Relaxed surfaces of VPd3 (Pm-3m)

Miller indices refer to the conventional cell with roughly a = 3.9 Å. A slab's termination, or an adsorbate's site, needn't be the most stable one. Unless it was free, the lattice is the bulk crystal's, which may come from another functional.

A (111) slab (24 Pd and 8 V atoms), relaxed in RPBE:
32
Lattice="5.5517 0 0 0 9.6791 0 0 0 21.3815" pbc="T T F"
Pd 1.371 2.45 7.282
Pd 4.18 2.45 7.282
Pd 0 4.837 7.252
Pd 1.405 7.289 7.282
Pd 4.147 7.289 7.282
Pd 2.776 9.677 7.252
V 0 0.001 7.458
V 2.776 4.841 7.458
V 0 3.244 9.347
V 2.776 8.084 9.347
Pd 1.397 0.808 9.563
Pd 4.155 0.808 9.563
Pd 2.776 3.205 9.609
Pd 1.379 5.648 9.563
Pd 4.172 5.648 9.563
Pd 0 8.044 9.609
Pd 0 1.698 11.772
Pd 1.379 4.094 11.819
Pd 4.172 4.094 11.819
Pd 2.776 6.538 11.772
Pd 1.397 8.934 11.819
Pd 4.155 8.934 11.819
V 2.776 1.659 12.034
V 0 6.498 12.034
V 0 0.062 13.923
V 2.776 4.901 13.923
Pd 2.776 0.066 14.129
Pd 1.405 2.453 14.099
Pd 4.147 2.453 14.099
Pd 0 4.905 14.129
Pd 1.371 7.293 14.099
Pd 4.18 7.293 14.099

A (111) slab with H added as an adsorbate (1 H, 48 Pd and 16 V atoms), relaxed in RPBE with the first 32 atoms held:
65
Lattice="-11.1033 0 0 -5.5517 -9.6791 0 0 0 21.3815" pbc="T T F"
Pd -12.475 -7.229 6.032
Pd -9.732 -7.229 6.032
Pd -6.923 -7.229 6.032
Pd -4.18 -7.229 6.032
Pd -11.103 -4.842 6.002
Pd -5.552 -4.842 6.002
Pd -9.699 -2.39 6.032
Pd -6.956 -2.39 6.032
Pd -4.147 -2.39 6.032
Pd -1.405 -2.39 6.032
Pd -8.327 -0.002 6.002
Pd -2.776 -0.002 6.002
V -11.103 -9.678 6.208
V -5.552 -9.678 6.208
V -8.327 -4.838 6.208
V -2.776 -4.838 6.208
V -11.103 -6.435 8.097
V -5.552 -6.435 8.097
V -8.327 -1.595 8.097
V -2.776 -1.595 8.097
Pd -15.258 -8.871 8.313
Pd -12.5 -8.871 8.313
Pd -9.707 -8.871 8.313
Pd -6.948 -8.871 8.313
Pd -12.483 -4.031 8.313
Pd -9.724 -4.031 8.313
Pd -6.931 -4.031 8.313
Pd -4.172 -4.031 8.313
Pd -13.879 -6.475 8.359
Pd -8.327 -6.475 8.359
Pd -11.103 -1.635 8.359
Pd -5.552 -1.635 8.359
Pd -11.103 -7.982 10.524
Pd -5.552 -7.985 10.524
Pd -8.327 -3.141 10.528
Pd -2.776 -3.141 10.528
Pd -12.481 -5.585 10.576
Pd -9.725 -5.585 10.576
Pd -6.934 -5.584 10.574
Pd -4.17 -5.584 10.574
Pd -9.707 -0.75 10.577
Pd -6.948 -0.744 10.572
Pd -4.155 -0.744 10.572
Pd -1.397 -0.75 10.577
V -13.88 -8.024 10.785
V -8.326 -8.024 10.785
V -11.103 -3.181 10.758
V -5.552 -3.179 10.784
V -11.103 -9.616 12.674
V -5.552 -9.582 12.672
V -8.311 -4.784 12.668
V -2.792 -4.784 12.668
Pd -13.885 -9.607 12.876
Pd -8.321 -9.607 12.876
Pd -12.507 -7.225 12.85
Pd -9.7 -7.225 12.85
Pd -6.956 -7.216 12.856
Pd -4.148 -7.216 12.856
Pd -11.103 -4.776 12.916
Pd -5.552 -4.765 12.875
Pd -9.729 -2.385 12.889
Pd -6.924 -2.378 12.85
Pd -4.179 -2.378 12.85
Pd -1.375 -2.385 12.889
H -11.103 -3.183 13.849

A (111) slab with H added as an adsorbate (1 H, 48 Pd and 16 V atoms, net moment 0.1 μB), relaxed in RPBE with the first 32 atoms held:
65
Lattice="-11.1033 0 0 -5.5517 -9.6791 0 0 0 21.3815" pbc="T T F"
Pd -12.475 -7.229 6.032
Pd -9.732 -7.229 6.032
Pd -6.923 -7.229 6.032
Pd -4.18 -7.229 6.032
Pd -11.103 -4.842 6.002
Pd -5.552 -4.842 6.002
Pd -9.699 -2.39 6.032
Pd -6.956 -2.39 6.032
Pd -4.147 -2.39 6.032
Pd -1.405 -2.39 6.032
Pd -8.327 -0.002 6.002
Pd -2.776 -0.002 6.002
V -11.103 -9.678 6.208
V -5.552 -9.678 6.208
V -8.327 -4.838 6.208
V -2.776 -4.838 6.208
V -11.103 -6.435 8.097
V -5.552 -6.435 8.097
V -8.327 -1.595 8.097
V -2.776 -1.595 8.097
Pd -15.258 -8.871 8.313
Pd -12.5 -8.871 8.313
Pd -9.707 -8.871 8.313
Pd -6.948 -8.871 8.313
Pd -12.483 -4.031 8.313
Pd -9.724 -4.031 8.313
Pd -6.931 -4.031 8.313
Pd -4.172 -4.031 8.313
Pd -13.879 -6.475 8.359
Pd -8.327 -6.475 8.359
Pd -11.103 -1.635 8.359
Pd -5.552 -1.635 8.359
Pd -11.088 -7.971 10.518
Pd -5.543 -7.98 10.524
Pd -8.307 -3.131 10.516
Pd -2.773 -3.141 10.523
Pd -12.481 -5.583 10.573
Pd -9.72 -5.561 10.589
Pd -6.924 -5.58 10.573
Pd -4.163 -5.579 10.573
Pd -1.372 -0.757 10.591
Pd -9.688 -0.737 10.566
Pd -6.929 -0.733 10.581
Pd -4.137 -0.737 10.566
V -13.867 -8.02 10.78
V -8.317 -8.02 10.781
V -11.085 -3.171 10.763
V -5.544 -3.177 10.782
V -11.089 -9.609 12.673
V -5.527 -9.587 12.675
V -8.301 -4.769 12.677
V -2.784 -4.782 12.681
Pd -12.491 -7.234 12.847
Pd -9.685 -7.221 12.849
Pd -9.712 -2.379 12.836
Pd -4.18 -2.364 12.849
Pd -13.877 -9.603 12.881
Pd -8.313 -9.598 12.873
Pd -15.234 -7.207 12.854
Pd -6.94 -7.214 12.854
Pd -11.082 -4.78 12.897
Pd -5.537 -4.759 12.877
Pd -6.915 -2.378 12.855
Pd -1.367 -2.363 12.872
H -12.335 -3.888 13.822

A (111) slab with O added as an adsorbate (1 O, 48 Pd and 16 V atoms, net moment 1.2 μB), relaxed in RPBE with the first 32 atoms held:
65
Lattice="-11.1033 0 0 -5.5517 -9.6791 0 0 0 21.3815" pbc="T T F"
Pd -12.475 -7.229 6.032
Pd -9.732 -7.229 6.032
Pd -6.923 -7.229 6.032
Pd -4.18 -7.229 6.032
Pd -11.103 -4.842 6.002
Pd -5.552 -4.842 6.002
Pd -9.699 -2.39 6.032
Pd -6.956 -2.39 6.032
Pd -4.147 -2.39 6.032
Pd -1.405 -2.39 6.032
Pd -8.327 -0.002 6.002
Pd -2.776 -0.002 6.002
V -11.103 -9.678 6.208
V -5.552 -9.678 6.208
V -8.327 -4.838 6.208
V -2.776 -4.838 6.208
V -11.103 -6.435 8.097
V -5.552 -6.435 8.097
V -8.327 -1.595 8.097
V -2.776 -1.595 8.097
Pd -15.258 -8.871 8.313
Pd -12.5 -8.871 8.313
Pd -9.707 -8.871 8.313
Pd -6.948 -8.871 8.313
Pd -12.483 -4.031 8.313
Pd -9.724 -4.031 8.313
Pd -6.931 -4.031 8.313
Pd -4.172 -4.031 8.313
Pd -13.879 -6.475 8.359
Pd -8.327 -6.475 8.359
Pd -11.103 -1.635 8.359
Pd -5.552 -1.635 8.359
Pd -11.108 -7.981 10.517
Pd -5.546 -7.981 10.517
Pd -2.775 -3.151 10.523
Pd -8.327 -3.145 10.515
Pd -12.493 -5.581 10.575
Pd -9.725 -5.591 10.567
Pd -6.929 -5.591 10.567
Pd -4.16 -5.581 10.575
Pd -9.706 -0.743 10.565
Pd -6.947 -0.743 10.566
Pd -4.154 -0.743 10.57
Pd -1.397 -0.743 10.57
V -13.879 -8.015 10.763
V -8.327 -8.031 10.777
V -11.112 -3.197 10.761
V -5.542 -3.198 10.761
V -11.106 -9.621 12.669
V -5.547 -9.621 12.669
V -8.327 -4.778 12.672
Pd -15.251 -7.233 12.829
Pd -12.507 -7.234 12.829
Pd -9.698 -7.232 12.843
Pd -6.956 -7.233 12.843
Pd -12.472 -2.389 12.828
Pd -9.729 -2.386 12.833
Pd -6.926 -2.386 12.834
Pd -4.183 -2.389 12.828
Pd -13.879 -9.613 12.861
Pd -8.327 -9.612 12.872
Pd -11.09 -4.773 12.858
Pd -5.564 -4.773 12.858
V -2.775 -4.786 13.01
O -2.772 -4.798 14.607

A (111) slab (48 Pd and 16 V atoms), relaxed in RPBE with the first 32 atoms held:
64
Lattice="-11.1033 0 0 -5.5517 -9.6791 0 0 0 21.3815" pbc="T T F"
Pd -12.475 -7.229 6.032
Pd -9.732 -7.229 6.032
Pd -6.923 -7.229 6.032
Pd -4.18 -7.229 6.032
Pd -11.103 -4.842 6.002
Pd -5.552 -4.842 6.002
Pd -9.699 -2.39 6.032
Pd -6.956 -2.39 6.032
Pd -4.147 -2.39 6.032
Pd -1.405 -2.39 6.032
Pd -8.327 -0.002 6.002
Pd -2.776 -0.002 6.002
V -11.103 -9.678 6.208
V -5.552 -9.678 6.208
V -8.327 -4.838 6.208
V -2.776 -4.838 6.208
V -11.103 -6.435 8.097
V -5.552 -6.435 8.097
V -8.327 -1.595 8.097
V -2.776 -1.595 8.097
Pd -15.258 -8.871 8.313
Pd -12.5 -8.871 8.313
Pd -9.707 -8.871 8.313
Pd -6.948 -8.871 8.313
Pd -12.483 -4.031 8.313
Pd -9.724 -4.031 8.313
Pd -6.931 -4.031 8.313
Pd -4.172 -4.031 8.313
Pd -13.879 -6.475 8.359
Pd -8.327 -6.475 8.359
Pd -11.103 -1.635 8.359
Pd -5.552 -1.635 8.359
Pd -11.103 -7.985 10.525
Pd -5.552 -7.985 10.525
Pd -8.327 -3.145 10.525
Pd -2.775 -3.146 10.526
Pd -12.482 -5.587 10.572
Pd -9.723 -5.587 10.572
Pd -6.931 -5.587 10.572
Pd -4.171 -5.587 10.572
Pd -9.707 -0.747 10.572
Pd -6.947 -0.747 10.572
Pd -4.155 -0.748 10.572
Pd -1.396 -0.748 10.572
V -13.879 -8.025 10.787
V -8.327 -8.026 10.786
V -11.103 -3.186 10.787
V -5.551 -3.186 10.787
V -11.103 -9.62 12.672
V -5.55 -9.62 12.672
V -8.327 -4.781 12.673
V -2.775 -4.78 12.672
Pd -13.879 -9.61 12.877
Pd -8.327 -9.61 12.877
Pd -12.506 -7.225 12.854
Pd -9.699 -7.224 12.854
Pd -6.955 -7.225 12.854
Pd -4.148 -7.224 12.854
Pd -11.103 -4.771 12.878
Pd -5.551 -4.771 12.877
Pd -9.731 -2.385 12.853
Pd -6.924 -2.385 12.854
Pd -4.179 -2.385 12.854
Pd -1.372 -2.384 12.854
